Relaxed structures: R-3m Y2C(0001) on P3121 Se(10-10)

13 cells of Y2C(0001) on 7 of Se(10-10), with [5-1-40] along [2-423]; the film is strained by +4.7% and −1.2% in the plane and −1.0% along its normal. The learned potential PET-MAD placed the film on the substrate, for up to three pairs of terminations. DFT then relaxed up to 6 Å on each side of the interface, with the rest of the substrate held and the rest of the film rigid, and the same atoms of each slab alone.

The interface (26 C, 126 Se and 52 Y atoms), relaxed in r2SCAN+rVV10:
204
Lattice="-8.6239 5.0312 0 -4.312 -15.0937 0 0 0 44.8" pbc="T T F"
Se -10.334 -10.168 6.689
Se -6.022 -10.168 6.689
Se -10.334 -5.137 6.689
Se -6.022 -5.137 6.689
Se -1.71 -5.137 6.689
Se -6.022 -0.106 6.689
Se -1.71 -0.106 6.689
Se -11.751 -8.465 7.469
Se -7.44 -8.465 7.469
Se -3.128 -8.465 7.469
Se -7.44 -3.433 7.469
Se -3.128 -3.434 7.469
Se -7.44 1.598 7.469
Se -3.127 1.598 7.469
Se -6.005 -11.834 8.384
Se -10.316 -6.803 8.384
Se -6.005 -6.803 8.384
Se -10.316 -1.772 8.384
Se -6.005 -1.772 8.384
Se -1.692 -1.772 8.384
Se -6.005 3.26 8.384
Se -12.48 -10.075 10.569
Se -8.168 -10.075 10.569
Se -3.856 -10.075 10.569
Se -8.168 -5.044 10.569
Se -3.856 -5.044 10.569
Se -8.168 -0.013 10.569
Se -3.856 -0.013 10.569
Se -5.294 -13.417 11.414
Se -9.606 -8.385 11.414
Se -5.294 -8.385 11.414
Se -9.606 -3.354 11.414
Se -5.294 -3.354 11.414
Se -0.982 -3.354 11.414
Se -5.294 1.677 11.414
Se -8.133 -11.74 12.264
Se -3.821 -11.74 12.264
Se -8.133 -6.708 12.264
Se -3.821 -6.708 12.264
Se -8.133 -1.677 12.264
Se -3.821 -1.677 12.264
Se -8.133 3.354 12.264
Se -10.289 -10.062 14.297
Se -5.977 -10.062 14.297
Se -10.289 -5.031 14.297
Se -5.977 -5.031 14.297
Se -1.665 -5.031 14.297
Se -5.977 0 14.297
Se -1.665 0 14.297
Se -11.762 -8.385 15.148
Se -7.45 -8.385 15.148
Se -3.138 -8.385 15.148
Se -7.45 -3.354 15.148
Se -3.138 -3.354 15.148
Se -7.45 1.677 15.148
Se -3.138 1.677 15.148
Se -5.977 -11.74 15.999
Se -10.289 -6.708 15.999
Se -5.977 -6.708 15.999
Se -10.289 -1.677 15.999
Se -5.977 -1.677 15.999
Se -1.665 -1.677 15.999
Se -5.977 3.354 15.999
Se -12.445 -10.062 18.031
Se -8.133 -10.062 18.031
Se -3.821 -10.062 18.031
Se -8.133 -5.031 18.031
Se -3.821 -5.031 18.031
Se -8.133 0 18.031
Se -3.821 0 18.031
Se -5.294 -13.417 18.882
Se -9.606 -8.385 18.882
Se -5.294 -8.385 18.882
Se -9.606 -3.354 18.882
Se -5.294 -3.354 18.882
Se -0.982 -3.354 18.882
Se -5.294 1.677 18.882
Se -8.133 -11.74 19.733
Se -3.821 -11.74 19.733
Se -8.133 -6.708 19.733
Se -3.821 -6.708 19.733
Se -8.133 -1.677 19.733
Se -3.821 -1.677 19.733
Se -8.133 3.354 19.733
Se -10.289 -10.062 21.766
Se -5.977 -10.062 21.766
Se -10.289 -5.031 21.766
Se -5.977 -5.031 21.766
Se -1.665 -5.031 21.766
Se -5.977 0 21.766
Se -1.665 0 21.766
Se -3.194 -8.377 22.493
Se -7.45 -8.385 22.619
Se -3.174 -3.334 22.596
Se -7.454 1.641 22.623
Se -11.704 -8.309 22.653
Se -7.514 -3.379 22.776
Se -3.113 1.683 22.77
Se -5.903 -6.699 23.374
Se -1.614 -1.673 23.38
Se -5.891 3.325 23.37
Se -10.375 -1.635 23.463
Se -9.798 -6.191 23.709
Se -5.416 -1.116 23.745
Se -5.283 -11.024 23.883
Se -12.133 -9.726 24.565
Se -8.321 -4.427 24.634
Se -4.029 0.687 24.664
Se -4.209 -9.169 24.991
Se -5.12 -13.443 25.57
Se -7.911 -10.079 25.743
Se -3.422 -4.747 25.666
Se -8.136 -0.336 25.835
Se -4.3 -2.982 27.007
Se -7.61 -12.046 27.089
Se -8.943 -8.411 27.057
Se -2.91 -6.582 27.102
Se -7.939 -2.336 27.087
Se -9.204 1.31 27.134
Se -3.714 -12.622 27.276
Se -5.144 -9.281 27.318
Se -6.479 -5.702 27.344
Se -10.123 -4.992 27.347
Se -6.797 3.917 27.329
Se -5.382 0.336 27.426
Se -1.813 -0.52 27.455
Y -5.873 -13.359 29.118
Y -7.264 -9.858 29.058
Y -10.861 -9.146 29.137
Y -4.965 -7.111 29.069
Y -8.533 -6.337 29.078
Y -2.618 -4.408 29.074
Y -6.216 -3.647 29.105
Y -9.904 -2.867 29.105
Y -7.546 -0.169 29.066
Y -5.28 2.516 29.099
Y -3.541 -10.586 29.158
Y -3.843 -0.967 29.198
Y -8.8 3.306 29.184
C -5.499 -11.325 30.602
C -9.126 -10.544 30.598
C -3.169 -8.595 30.632
C -6.828 -7.867 30.599
C -10.461 -7.072 30.633
C -4.506 -5.109 30.575
C -8.152 -4.322 30.601
C -9.495 -0.873 30.557
C -12.754 -9.792 30.677
C -2.17 -2.495 30.673
C -5.813 -1.675 30.662
C -3.434 1.046 30.675
C -7.142 1.798 30.661
Y -3.855 -12.719 31.808
Y -7.499 -11.951 31.792
Y -5.211 -9.234 31.782
Y -8.83 -8.47 31.795
Y -2.889 -6.505 31.772
Y -6.531 -5.746 31.77
Y -10.153 -4.968 31.805
Y -4.197 -3.071 31.829
Y -7.855 -2.255 31.782
Y -1.841 -0.362 31.844
Y -5.503 0.423 31.817
Y -9.167 1.168 31.812
Y -6.816 3.899 31.841
Y -5.471 -11.339 35.27
Y -9.12 -10.565 35.27
Y -12.768 -9.791 35.27
Y -3.15 -8.63 35.27
Y -6.798 -7.856 35.27
Y -10.447 -7.082 35.27
Y -4.476 -5.146 35.27
Y -8.125 -4.372 35.27
Y -2.155 -2.437 35.27
Y -5.803 -1.663 35.27
Y -9.452 -0.889 35.27
Y -3.481 1.046 35.27
Y -7.13 1.82 35.27
C -3.799 -12.768 36.652
C -7.447 -11.994 36.652
C -5.125 -9.285 36.652
C -8.774 -8.511 36.652
C -2.804 -6.575 36.652
C -6.452 -5.801 36.652
C -10.101 -5.027 36.652
C -4.13 -3.092 36.652
C -7.779 -2.318 36.652
C -1.808 -0.383 36.652
C -5.457 0.391 36.652
C -9.106 1.165 36.652
C -6.784 3.874 36.652
Y -5.79 -13.411 37.912
Y -3.469 -10.702 37.912
Y -7.117 -9.928 37.912
Y -10.766 -9.154 37.912
Y -4.795 -7.219 37.912
Y -8.444 -6.444 37.912
Y -2.474 -4.509 37.912
Y -6.122 -3.735 37.912
Y -9.771 -2.961 37.912
Y -3.8 -1.026 37.912
Y -7.449 -0.252 37.912
Y -5.127 2.457 37.912
Y -8.776 3.231 37.912

The strained slab of R-3m Y2C(0001) alone (26 C and 52 Y atoms), relaxed in r2SCAN+rVV10:
78
Lattice="-8.6239 5.0312 0 -4.312 -15.0937 0 0 0 22.4" pbc="T T F"
Y -5.944 -13.371 6.951
Y -3.622 -10.662 6.951
Y -7.271 -9.887 6.951
Y -10.92 -9.113 6.951
Y -4.949 -7.178 6.951
Y -8.598 -6.404 6.951
Y -2.627 -4.469 6.951
Y -6.276 -3.695 6.951
Y -9.925 -2.921 6.951
Y -3.954 -0.986 6.951
Y -7.603 -0.212 6.951
Y -5.281 2.497 6.951
Y -8.929 3.271 6.951
C -4.292 -14.78 8.123
C -5.618 -11.297 8.123
C -9.267 -10.523 8.123
C -3.297 -8.587 8.123
C -6.945 -7.814 8.123
C -10.594 -7.04 8.123
C -4.624 -5.104 8.122
C -8.272 -4.33 8.123
C -2.302 -2.395 8.122
C -5.95 -1.621 8.122
C -9.599 -0.847 8.122
C -3.628 1.088 8.122
C -7.277 1.862 8.122
Y -3.938 -12.738 9.588
Y -7.587 -11.964 9.588
Y -5.265 -9.255 9.588
Y -8.913 -8.481 9.588
Y -2.943 -6.546 9.588
Y -6.592 -5.772 9.588
Y -10.24 -4.998 9.588
Y -4.27 -3.063 9.587
Y -7.918 -2.289 9.588
Y -1.948 -0.354 9.588
Y -5.597 0.42 9.588
Y -9.245 1.194 9.588
Y -6.923 3.903 9.588
Y -5.537 -11.382 12.877
Y -9.186 -10.608 12.877
Y -12.835 -9.834 12.877
Y -3.216 -8.673 12.877
Y -6.864 -7.899 12.877
Y -10.513 -7.125 12.877
Y -4.542 -5.19 12.877
Y -8.191 -4.416 12.877
Y -2.22 -2.481 12.877
Y -5.869 -1.707 12.877
Y -9.518 -0.933 12.877
Y -3.547 1.002 12.877
Y -7.196 1.776 12.877
C -3.865 -12.811 14.259
C -7.513 -12.037 14.259
C -5.191 -9.328 14.259
C -8.84 -8.554 14.259
C -2.869 -6.619 14.259
C -6.518 -5.845 14.259
C -10.167 -5.071 14.259
C -4.196 -3.136 14.259
C -7.845 -2.362 14.259
C -1.874 -0.427 14.259
C -5.523 0.347 14.259
C -9.172 1.121 14.259
C -6.85 3.83 14.259
Y -5.856 -13.455 15.519
Y -3.535 -10.745 15.519
Y -7.183 -9.971 15.519
Y -10.832 -9.197 15.519
Y -4.861 -7.262 15.519
Y -8.51 -6.488 15.519
Y -2.54 -4.553 15.519
Y -6.188 -3.779 15.519
Y -9.837 -3.005 15.519
Y -3.866 -1.07 15.519
Y -7.515 -0.296 15.519
Y -5.193 2.413 15.519
Y -8.842 3.187 15.519
